Relaxed structures from a DFT study of a vacancy of Al in Al2O3 (C2/m); on the Al site with 4 O at a mean 1.77 Å

They can include metastable forms, forms that only their symmetry keeps from distorting, and reference structures, such as a clean host or a free molecule. Many lattices were held, and may come from another functional. Learned potentials proposed many of the starting structures, and made any amorphous part.

A supercell with the defect (75 Al and 114 O atoms, net moment 3 μB), relaxed in HSE06:
189
Lattice="1.3533 11.64 -5.4554 -10.4556 5.82 -5.4297 3.1978 7.275 10.8979" pbc="T T T"
Al -8.442 14.672 -9.286
O -8.055 11.627 -7.57
O -8.062 14.559 -7.564
O -7.985 17.452 -7.479
Al -5.198 13.081 -7.051
Al -5.221 16.002 -7.063
O -4.245 11.639 -6.765
O -4.288 14.552 -6.765
Al -8.345 13.082 -6.452
Al -8.353 10.169 -6.431
Al -2.453 14.554 -6.448
Al -8.367 15.952 -6.381
O -6.499 10.191 -5.819
O -6.512 13.096 -5.818
O -6.526 16.021 -5.82
O -6.523 18.896 -5.822
O -0.58 11.633 -5.665
O -8.451 8.735 -5.07
O -2.607 10.177 -5.072
O -8.5 11.629 -5.074
O -2.625 13.108 -5.082
O -8.501 14.543 -5.055
O -2.598 16.01 -5.073
Al -6.668 11.632 -4.459
Al -6.749 5.811 -4.435
Al -6.647 8.729 -4.445
Al -0.817 10.2 -4.398
Al -0.854 13.074 -4.45
Al -6.665 14.543 -4.442
Al -6.669 17.465 -4.431
Al -6.659 20.381 -4.416
O 1.017 10.246 -4.192
O -4.821 8.728 -4.112
O -4.833 11.637 -4.117
O -4.832 14.559 -4.123
O -4.827 17.467 -4.12
Al -3.897 7.263 -3.832
Al -3.893 10.185 -3.83
Al -3.909 13.095 -3.834
Al -3.891 16.012 -3.833
O -6.985 4.359 -3.306
O -6.986 7.277 -3.309
O -1.093 8.73 -3.297
O -6.97 10.185 -3.31
O -1.149 11.666 -3.253
O -6.97 13.091 -3.318
O -1.049 14.531 -3.317
O -6.969 16.003 -3.309
O -6.965 18.929 -3.304
O -6.951 21.848 -3.31
O -3.494 4.368 -2.128
O -3.492 7.269 -2.121
O -3.497 10.185 -2.12
O -3.506 13.105 -2.128
O -3.494 16.015 -2.124
O -3.496 18.932 -2.122
Al -0.658 5.792 -1.607
Al -6.567 7.272 -1.609
Al -0.662 8.716 -1.603
Al -6.558 10.184 -1.611
Al -0.667 11.633 -1.591
Al -6.558 13.101 -1.618
Al -0.658 14.541 -1.612
Al -6.564 16.029 -1.605
Al -0.666 17.455 -1.609
Al -6.564 18.969 -1.592
Al -6.567 21.955 -1.585
O 0.296 13.079 -1.35
O 0.249 4.314 -1.321
O -5.641 5.816 -1.306
O 0.266 7.258 -1.31
O -5.637 8.726 -1.309
O 0.277 10.184 -1.321
O -5.635 11.642 -1.306
O -5.641 14.565 -1.301
O 0.271 15.998 -1.317
O -5.643 17.49 -1.315
O -5.648 20.439 -1.323
Al -3.794 5.816 -0.985
Al -3.791 8.726 -0.989
Al -3.789 11.643 -0.993
Al -3.792 14.558 -0.991
Al -3.8 17.478 -0.987
Al -3.811 20.398 -0.977
Al 2.098 13.126 -0.94
O -2.001 2.917 -0.365
O -1.954 5.81 -0.359
O -1.956 8.729 -0.358
O -7.867 10.174 -0.369
O -1.959 11.642 -0.352
O -7.857 13.094 -0.392
O -1.954 14.546 -0.372
O -1.964 17.458 -0.365
Al -5.903 24.611 0.014
O -3.943 7.272 0.382
O -3.946 10.188 0.378
O 1.951 11.643 0.405
O -3.945 13.1 0.365
O 1.961 14.558 0.369
O -3.951 16.001 0.379
O -3.953 18.92 0.374
O -3.929 21.823 0.381
Al -2.098 4.347 0.992
Al -2.109 7.262 1.003
Al -2.114 10.178 1.008
Al -7.998 11.601 0.959
Al -2.113 13.094 1.005
Al -2.11 16.01 1.001
Al -2.116 18.919 1.001
O -0.279 1.431 1.082
O -0.247 4.306 1.324
O -0.265 7.253 1.328
O -6.174 8.735 1.321
O -0.268 10.175 1.326
O -6.186 11.651 1.335
O -0.264 13.095 1.309
O -0.263 16.009 1.316
O -6.169 17.48 1.33
O -0.266 18.913 1.32
O -6.162 20.431 1.345
O -6.197 14.548 1.361
Al 0.714 2.835 1.586
Al 0.661 5.783 1.602
Al -5.24 7.28 1.626
Al 0.657 8.713 1.622
Al -5.241 10.19 1.619
Al 0.654 11.635 1.634
Al -5.237 13.101 1.603
Al 0.66 14.552 1.621
Al -5.248 16.018 1.622
Al 0.667 17.461 1.619
Al -5.25 18.959 1.619
O -2.405 5.801 2.137
O -2.411 8.719 2.139
O -2.402 11.636 2.14
O -2.396 14.554 2.133
O -2.414 17.459 2.138
O -2.413 20.361 2.144
O 1.039 2.876 3.308
O 1.059 5.806 3.313
O 1.062 8.732 3.327
O -4.809 10.187 3.311
O 1.068 11.64 3.333
O -4.755 13.122 3.265
O 1.068 14.545 3.319
O -4.857 15.988 3.327
O 1.087 17.456 3.316
O 1.08 20.374 3.321
Al -2.004 11.638 3.849
Al -1.989 14.549 3.841
Al -1.991 17.468 3.845
Al -2.023 8.724 3.85
O -1.082 7.269 4.135
O -1.077 10.176 4.138
O -1.066 13.089 4.131
O -1.065 16.007 4.13
O -6.918 11.703 4.206
Al 0.755 4.355 4.43
Al 0.761 7.269 4.446
Al -5.084 11.656 4.413
O -6.978 14.528 4.385
Al 0.85 18.907 4.447
Al 0.755 10.193 4.459
Al 0.77 13.103 4.471
Al -5.046 14.531 4.459
Al 0.774 16.007 4.461
O -3.313 8.724 5.095
O 2.595 10.19 5.077
O -3.293 11.63 5.087
O 2.599 13.102 5.087
O -3.275 14.561 5.09
O 2.577 16.004 5.078
O -5.321 13.09 5.677
O 0.618 5.837 5.827
O 0.618 8.712 5.84
O 0.61 11.632 5.837
O 0.604 14.54 5.826
Al 2.456 8.774 6.387
Al 2.456 14.575 6.441
Al -3.478 10.181 6.457
Al 2.445 11.657 6.461
O -1.629 10.181 6.779
O -1.653 13.095 6.778
Al -0.696 8.732 7.078
Al -0.712 11.648 7.064
O 2.082 7.279 7.493
O 2.166 10.166 7.588
O 2.148 13.105 7.583
Al 2.489 10.118 9.308

A supercell with the defect (75 Al and 114 O atoms, net moment 1 μB), relaxed in HSE06:
189
Lattice="1.3533 11.64 -5.4554 -10.4556 5.82 -5.4297 3.1978 7.275 10.8979" pbc="T T T"
Al -8.393 14.617 -9.296
O -8.053 11.63 -7.57
O -8.071 14.569 -7.576
O -7.988 17.456 -7.481
Al -5.192 13.086 -7.051
Al -5.209 16.003 -7.065
O -4.25 11.64 -6.764
O -4.276 14.553 -6.767
Al -8.36 10.159 -6.428
Al -8.349 13.077 -6.448
Al -2.426 14.554 -6.444
Al -8.361 15.96 -6.374
O -6.508 10.194 -5.813
O -6.514 13.103 -5.824
O -6.523 16.023 -5.827
O -6.523 18.897 -5.815
O -0.584 11.646 -5.663
O -8.481 8.731 -5.065
O -2.629 10.174 -5.077
O -8.504 11.633 -5.074
O -2.611 13.105 -5.074
O -8.5 14.544 -5.063
O -2.592 16.011 -5.081
Al -6.674 11.632 -4.458
Al -6.754 5.828 -4.434
Al -6.679 8.727 -4.448
Al -0.857 10.204 -4.446
O 1.075 10.206 -4.374
Al -0.82 13.078 -4.4
Al -6.659 14.542 -4.446
Al -6.666 17.466 -4.433
Al -6.659 20.38 -4.416
O 1.014 13.033 -4.193
O -4.84 8.728 -4.116
O -4.839 11.645 -4.118
O -4.827 14.559 -4.125
O -4.823 17.465 -4.121
Al -3.913 7.267 -3.832
Al -3.916 10.186 -3.828
Al -3.9 13.096 -3.837
Al -3.881 16.01 -3.837
O -6.984 4.361 -3.308
O -6.992 7.278 -3.303
O -1.047 8.747 -3.313
O -6.973 10.189 -3.306
O -1.147 11.612 -3.252
O -6.972 13.094 -3.32
O -1.096 14.547 -3.299
O -6.967 16.003 -3.314
O -6.963 18.929 -3.3
O -6.944 21.859 -3.295
O -3.491 4.373 -2.131
O -3.49 7.275 -2.125
O -3.508 10.181 -2.12
O -3.503 13.098 -2.127
O -3.493 16.015 -2.126
O -3.499 18.934 -2.124
Al -0.654 5.776 -1.605
Al -6.571 7.273 -1.605
Al -0.656 8.716 -1.608
Al -6.563 10.183 -1.608
Al -0.667 11.633 -1.589
Al -6.558 13.1 -1.621
Al -0.663 14.545 -1.606
Al -6.561 16.021 -1.609
Al -0.664 17.454 -1.613
Al -6.566 18.952 -1.589
Al -6.62 21.9 -1.572
O 0.257 4.303 -1.332
O -5.638 5.821 -1.307
O 0.265 7.255 -1.317
O -5.641 8.726 -1.304
O 0.292 10.186 -1.346
O -5.64 11.64 -1.296
O 0.281 13.083 -1.322
O -5.636 14.56 -1.313
O 0.27 15.999 -1.308
O -5.639 17.483 -1.316
O -5.658 20.429 -1.311
O -5.627 23.304 -1.068
Al -3.789 5.816 -0.988
Al -3.794 8.724 -0.987
Al -3.791 11.64 -0.991
Al -3.79 14.556 -0.994
Al -3.796 17.473 -0.989
Al -3.806 20.388 -0.978
Al 2.094 13.134 -0.946
O -1.975 2.912 -0.367
O -1.951 5.814 -0.361
O -1.953 8.733 -0.365
O -7.865 10.177 -0.356
O -1.96 11.635 -0.352
O -7.855 13.091 -0.392
O -1.958 14.546 -0.365
O -1.961 17.462 -0.368
Al -0.002 0.126 -0.001
O -3.941 7.276 0.379
O -3.951 10.188 0.385
O 1.953 11.641 0.405
O -3.945 13.093 0.365
O 1.962 14.561 0.383
O -3.948 16.005 0.372
O -3.951 18.924 0.372
O -3.902 21.817 0.378
Al -2.094 4.337 0.99
Al -2.104 7.256 1
Al -2.113 10.176 1.004
Al -8.002 11.609 0.953
Al -2.116 13.092 1.005
Al -2.114 16.009 1.002
Al -2.11 18.919 0.998
O -0.257 4.297 1.336
O -0.262 7.245 1.328
O -6.176 8.736 1.33
O -0.263 10.17 1.315
O -0.269 13.093 1.319
O -6.182 14.55 1.334
O -0.268 16.009 1.322
O -6.17 17.476 1.323
O -0.263 18.918 1.319
O -6.153 20.42 1.334
O -6.2 11.655 1.362
Al 0.662 2.781 1.598
Al 0.659 5.766 1.605
Al -5.239 7.279 1.622
Al 0.659 8.706 1.618
Al -5.247 10.194 1.625
Al 0.653 11.633 1.631
Al -5.237 13.101 1.603
Al 0.654 14.551 1.624
Al -5.243 16.018 1.616
Al 0.663 17.462 1.623
Al -5.247 18.943 1.62
O -2.409 5.803 2.135
O -2.411 8.719 2.137
O -2.398 11.63 2.141
O -2.408 14.55 2.133
O -2.412 17.465 2.134
O -2.41 20.366 2.142
O 1.046 2.887 3.322
O 1.061 5.806 3.317
O 1.065 8.732 3.322
O -4.856 10.204 3.33
O 1.066 11.643 3.331
O -4.757 13.068 3.266
O 1.066 14.55 3.323
O -4.811 16.004 3.31
O 1.083 17.459 3.323
O 1.082 20.375 3.319
Al -2.013 8.722 3.846
Al -1.995 11.64 3.847
Al -2.011 14.549 3.843
Al -2.007 17.472 3.845
O -1.077 7.267 4.133
O -1.072 10.176 4.136
O -1.071 13.097 4.131
O -1.083 16.007 4.125
O -6.921 14.489 4.206
Al 0.754 4.353 4.43
Al 0.765 7.27 4.445
Al -5.088 14.534 4.411
Al 0.846 18.925 4.449
Al 0.761 10.192 4.456
Al -5.05 11.661 4.463
Al 0.764 13.103 4.473
Al 0.743 16.006 4.459
O -3.306 8.725 5.087
O 2.597 10.191 5.068
O -3.279 11.627 5.095
O 2.595 13.106 5.087
O -3.297 14.557 5.085
O 2.546 15.999 5.083
O -5.324 13.101 5.678
O 0.618 5.839 5.835
O 0.622 8.713 5.834
O 0.608 11.639 5.831
O 0.594 14.543 5.832
Al 2.462 8.783 6.395
Al 2.449 14.566 6.445
Al -3.452 10.18 6.461
Al 2.44 11.653 6.465
O -1.617 10.182 6.779
O -1.659 13.095 6.778
Al -0.684 8.733 7.076
Al -0.707 11.653 7.065
O 2.084 7.282 7.495
O 2.157 10.177 7.577
O 2.15 13.108 7.583
Al 2.538 10.062 9.299
